Relaxed crystal structures

SrEr2O4 (Pnma), relaxed in HSE06:
{"group": "Pnma", "cell": {"a": 10.019, "b": 3.364, "c": 11.806}, "sites": [["Sr", "4c", 0.2462, 0.25, 0.1497], ["Er", "4c", 0.0744, 0.25, 0.3876], ["Er", "4c", 0.0781, 0.25, 0.8904], ["O", "4c", 0.0753, 0.25, 0.5764], ["O", "4c", 0.29, 0.25, 0.8286], ["O", "4c", 0.377, 0.25, 0.5206], ["O", "4c", 0.4829, 0.25, 0.2837]]}
